Relaxed structures: Pd(001) on Mo2C(101) (ζ-Fe2N structure)

The metal film is strained to fit the substrate, and the learned potential PET-MAD placed it. DFT then relaxed the substrate's upper half and the film's two nearest planes, with the rest of the film rigid.

The substrate's slab alone (36 C and 72 Mo atoms), relaxed in r2SCAN+rVV10:
108
Lattice="0 6.0399 0 -21.0592 0 0 0 0 27.9463" pbc="T T F"
C -18.768 2.273 5.515
C -11.748 2.273 5.515
C -4.729 2.273 5.515
Mo -20.134 3.778 5.5
Mo -13.114 3.778 5.5
Mo -6.095 3.778 5.5
C -18.765 5.299 5.513
C -11.745 5.299 5.513
C -4.725 5.299 5.513
C -15.323 0.702 5.688
C -8.303 0.702 5.688
C -1.283 0.702 5.688
Mo -20.275 0.759 5.655
Mo -13.255 0.759 5.655
Mo -6.236 0.759 5.655
Mo -17.391 0.756 6.053
Mo -10.371 0.756 6.053
Mo -3.352 0.756 6.053
Mo -17.439 3.776 6.266
Mo -10.419 3.776 6.266
Mo -3.399 3.776 6.266
Mo -15.264 2.311 7.119
Mo -8.244 2.311 7.119
Mo -1.224 2.311 7.119
Mo -15.232 5.34 7.238
Mo -8.212 5.34 7.238
Mo -1.192 5.34 7.238
C -20.81 3.784 7.381
C -13.79 3.784 7.381
C -6.771 3.784 7.381
Mo -19.349 2.242 7.677
Mo -12.329 2.242 7.677
Mo -5.309 2.242 7.677
Mo -19.343 5.309 7.677
Mo -12.323 5.309 7.677
Mo -5.303 5.309 7.677
Mo -17.116 0.716 8.804
Mo -10.096 0.716 8.804
Mo -3.076 0.716 8.804
Mo -17.147 3.813 8.815
Mo -10.127 3.813 8.815
Mo -3.107 3.813 8.815
C -19.188 0.739 9.147
C -12.168 0.739 9.147
C -5.149 0.739 9.147
C -15.678 2.281 9.147
C -8.659 2.281 9.147
C -1.639 2.281 9.147
Mo -14.247 0.736 9.407
Mo -7.227 0.736 9.407
Mo -0.207 0.736 9.407
Mo -14.213 3.756 9.443
Mo -7.194 3.756 9.443
Mo -0.174 3.756 9.443
Mo -19.073 2.298 10.595
Mo -12.054 2.298 10.595
Mo -5.034 2.298 10.595
Mo -19.015 5.33 10.62
Mo -11.995 5.33 10.62
Mo -4.975 5.33 10.62
C -17.616 3.776 10.935
C -10.596 3.776 10.935
C -3.577 3.776 10.935
C -14.084 5.281 10.871
C -7.064 5.281 10.871
C -0.045 5.281 10.871
Mo -16.157 5.297 11.142
Mo -9.137 5.297 11.142
Mo -2.118 5.297 11.142
Mo -16.188 2.252 11.163
Mo -9.168 2.252 11.163
Mo -2.148 2.252 11.163
Mo -20.963 0.688 12.395
Mo -13.943 0.688 12.395
Mo -6.923 0.688 12.395
Mo -21 3.799 12.4
Mo -13.981 3.799 12.4
Mo -6.961 3.799 12.4
C -16.019 0.719 12.647
C -8.999 0.719 12.647
C -1.979 0.719 12.647
C -19.55 2.266 12.64
C -12.531 2.266 12.64
C -5.511 2.266 12.64
Mo -18.079 0.742 12.884
Mo -11.06 0.742 12.884
Mo -4.04 0.742 12.884
Mo -18.051 3.714 12.979
Mo -11.031 3.714 12.979
Mo -4.011 3.714 12.979
Mo -15.786 2.445 13.835
Mo -8.767 2.445 13.835
Mo -1.747 2.445 13.835
Mo -15.966 5.198 14.028
Mo -8.946 5.198 14.028
Mo -1.927 5.198 14.028
Mo -19.975 5.333 14.384
C -17.952 5.327 14.409
Mo -12.955 5.333 14.384
C -10.932 5.327 14.409
Mo -5.936 5.333 14.384
C -3.913 5.327 14.409
Mo -20.21 2.261 14.517
Mo -13.19 2.261 14.517
Mo -6.17 2.261 14.517
C -14.448 3.878 14.706
C -7.428 3.878 14.706
C -0.408 3.878 14.706

The strained film alone (68 Pd atoms), relaxed in r2SCAN+rVV10:
68
Lattice="0 6.0399 0 -21.0592 0 0 0 0 27.9463" pbc="T T F"
Pd -19.848 0.166 16.657
Pd -4.983 0.521 16.657
Pd -11.177 0.876 16.657
Pd -17.37 1.231 16.657
Pd -2.505 1.587 16.657
Pd -8.699 1.942 16.657
Pd -14.893 2.297 16.657
Pd -0.028 2.653 16.657
Pd -6.221 3.008 16.657
Pd -12.415 3.363 16.657
Pd -18.609 3.719 16.657
Pd -3.744 4.074 16.657
Pd -9.938 4.429 16.657
Pd -16.132 4.784 16.657
Pd -1.266 5.14 16.657
Pd -7.46 5.495 16.657
Pd -13.654 5.85 16.657
Pd -9.318 0.164 18.613
Pd -15.512 0.52 18.613
Pd -0.647 0.875 18.613
Pd -6.841 1.23 18.613
Pd -13.034 1.585 18.613
Pd -19.228 1.941 18.613
Pd -4.363 2.296 18.613
Pd -10.557 2.651 18.613
Pd -16.751 3.007 18.613
Pd -1.886 3.362 18.613
Pd -8.079 3.717 18.613
Pd -14.273 4.072 18.613
Pd -20.467 4.428 18.613
Pd -5.602 4.783 18.613
Pd -11.796 5.138 18.613
Pd -17.99 5.494 18.613
Pd -3.124 5.849 18.613
Pd -19.848 0.164 20.59
Pd -4.983 0.519 20.59
Pd -11.177 0.875 20.59
Pd -17.371 1.23 20.59
Pd -2.505 1.585 20.59
Pd -8.699 1.94 20.59
Pd -14.893 2.296 20.59
Pd -0.028 2.651 20.59
Pd -6.222 3.006 20.59
Pd -12.416 3.362 20.59
Pd -18.61 3.717 20.59
Pd -3.744 4.072 20.59
Pd -9.938 4.428 20.59
Pd -16.132 4.783 20.59
Pd -1.267 5.138 20.59
Pd -7.461 5.493 20.59
Pd -13.654 5.849 20.59
Pd -9.319 0.164 22.536
Pd -15.513 0.519 22.536
Pd -0.647 0.875 22.536
Pd -6.841 1.23 22.536
Pd -13.035 1.585 22.536
Pd -19.229 1.94 22.536
Pd -4.364 2.296 22.536
Pd -10.557 2.651 22.536
Pd -16.751 3.006 22.536
Pd -1.886 3.362 22.536
Pd -8.08 3.717 22.536
Pd -14.274 4.072 22.536
Pd -20.468 4.428 22.536
Pd -5.602 4.783 22.536
Pd -11.796 5.138 22.536
Pd -17.99 5.493 22.536
Pd -3.125 5.849 22.536
